Relaxed surfaces of BiAlSe2 (R-3m)

Miller indices refer to the conventional cell with roughly a = 3.6 Å, c = 25.9 Å. A slab's termination, or an adsorbate's site, needn't be the most stable one. Unless it was free, the lattice is the bulk crystal's, which may come from another functional.

A (01-12) slab (5 Al, 5 Bi and 10 Se atoms), relaxed in r2SCAN+rVV10:
20
Lattice="3.6549 0 0 0 8.8329 0 0 0 28.1357" pbc="T T F"
Se 0 4.581 7.126
Al 1.827 3.219 8.134
Bi 0 7.131 8.256
Se 0 1.473 8.456
Se 1.827 3.864 10.456
Al 0 2.192 10.941
Bi 1.827 6.66 11.035
Se 1.827 0.616 11.613
Se 0 2.989 13.404
Al 1.827 1.392 14.068
Bi 0 5.808 14.068
Se 0 8.627 14.732
Se 1.827 2.168 16.523
Bi 1.827 4.956 17.101
Al 0 0.591 17.194
Se 1.827 7.753 17.68
Se 0 1.311 19.679
Bi 0 4.486 19.88
Al 1.827 8.397 20.001
Se 0 7.036 21.009

A (01-15) slab (12 Al, 12 Bi and 24 Se atoms), relaxed in r2SCAN+rVV10 with the first 18 atoms held:
48
Lattice="7.3098 0 0 1.8274 10.0696 0 0 0 30.6366" pbc="T T F"
Bi 1.827 6.753 12.622
Bi 5.482 6.753 12.622
Se 3.655 2.632 13.804
Se 7.31 2.632 13.804
Al 1.827 0.889 13.97
Al 5.482 0.889 13.97
Se 1.827 9.216 14.137
Se 5.482 9.216 14.137
Bi 3.655 5.095 15.318
Bi 7.31 5.095 15.318
Se 1.827 0.974 16.5
Se 5.482 0.974 16.5
Al 1.827 9.301 16.666
Al 5.482 9.301 16.666
Se 3.655 7.557 16.833
Se 7.31 7.557 16.833
Bi 1.827 3.437 18.014
Bi 5.482 3.437 18.014
Bi 1.893 9.783 7.973
Se 7.298 5.716 8.056
Se 3.641 6.141 8.143
Se 3.642 2.678 8.51
Se 7.303 2.323 8.679
Al 1.961 4.463 8.769
Al 5.324 4.459 8.756
Bi 7.228 8.292 9.897
Bi 3.811 8.353 9.952
Al 7.307 2.449 11.206
Al 3.647 2.539 11.157
Se 1.804 4.281 11.165
Se 5.495 4.263 11.16
Se 1.859 0.81 11.439
Se 5.444 0.752 11.4
Se 1.796 9.379 19.198
Se 5.521 9.437 19.236
Al 3.658 7.741 19.431
Se 1.851 5.909 19.472
Se 5.469 5.926 19.476
Al 7.318 7.651 19.479
Bi 7.154 1.837 20.684
Bi 3.737 1.898 20.74
Al 1.694 5.727 21.868
Al 5.64 5.731 21.881
Se 3.662 7.866 21.957
Se 7.323 7.511 22.127
Se 7.324 4.048 22.494
Se 3.667 4.474 22.581
Bi 1.762 0.407 22.664

A (0 1 -1 11) slab (14 Al, 14 Bi and 28 Se atoms), relaxed in r2SCAN+rVV10 with the first 18 atoms held:
56
Lattice="7.3098 0 0 1.8274 14.4313 0 0 0 27.6286" pbc="T T F"
Al 3.655 0.852 11.933
Al 7.31 0.852 11.933
Se 1.827 2.531 12.43
Se 5.482 2.531 12.43
Bi 3.655 6.795 12.874
Bi 7.31 6.795 12.874
Se 1.827 11.059 13.317
Se 5.482 11.059 13.317
Al 3.655 12.738 13.814
Al 7.31 12.738 13.814
Se 1.827 14.417 14.311
Se 5.482 14.417 14.311
Bi 1.827 4.249 14.755
Bi 5.482 4.249 14.755
Se 3.655 8.513 15.199
Se 7.31 8.513 15.199
Al 1.827 10.192 15.696
Al 5.482 10.192 15.696
Se 1.833 4.432 7.598
Se 5.474 4.43 7.594
Bi 1.827 14.217 7.686
Al 7.307 5.921 8.447
Al 3.654 5.961 8.412
Se 1.82 7.706 8.534
Se 5.488 7.704 8.532
Bi 3.364 12.036 9.233
Bi 7.608 12.037 9.235
Se 3.649 1.678 9.503
Se 7.308 1.724 9.549
Al 1.935 3.412 9.917
Al 5.37 3.405 9.915
Se 7.305 4.948 10.655
Se 3.657 5.071 10.658
Bi 1.869 8.93 11.011
Bi 5.434 8.906 10.998
Se 3.635 13.591 11.411
Se 7.33 13.591 11.41
Se 3.635 11.884 16.219
Se 7.329 11.885 16.218
Bi 3.703 2.138 16.631
Bi 7.268 2.114 16.618
Se 5.48 5.973 16.971
Se 1.832 6.096 16.974
Al 3.767 7.639 17.713
Al 7.202 7.632 17.711
Se 1.83 9.32 18.08
Se 5.488 9.366 18.126
Bi 3.357 13.439 18.393
Bi 7.601 13.439 18.396
Se 3.649 3.34 19.096
Se 7.318 3.338 19.095
Al 1.83 5.123 19.182
Al 5.483 5.083 19.217
Bi 1.828 11.258 19.943
Se 3.663 6.614 20.034
Se 7.305 6.612 20.031

A (01-18) slab (7 Al, 7 Bi and 14 Se atoms), relaxed in r2SCAN+rVV10 with the first 12 atoms held:
28
Lattice="3.6549 0 0 0 12.0338 0 0 0 28.4527" pbc="T T F"
Se 0 9.654 11.742
Bi 1.827 5.373 11.97
Al 1.827 11.39 11.97
Se 0 1.093 12.199
Se 1.827 7.434 13.998
Bi 0 3.153 14.226
Al 0 9.17 14.226
Se 1.827 10.906 14.455
Se 0 5.214 16.254
Bi 1.827 0.933 16.482
Al 1.827 6.95 16.482
Se 0 8.686 16.711
Se 0 2.301 7.091
Se 0 5.692 7.473
Al 1.827 3.951 7.675
Bi 1.827 9.595 7.899
Se 1.827 11.855 9.425
Al 0 1.645 9.518
Bi 0 7.481 9.681
Se 1.827 3.284 10.015
Se 1.827 3.022 18.437
Bi 0 10.859 18.771
Al 0 4.661 18.934
Se 1.827 6.485 19.027
Bi 1.827 8.745 20.554
Al 1.827 2.356 20.778
Se 0 0.614 20.98
Se 0 4.005 21.361
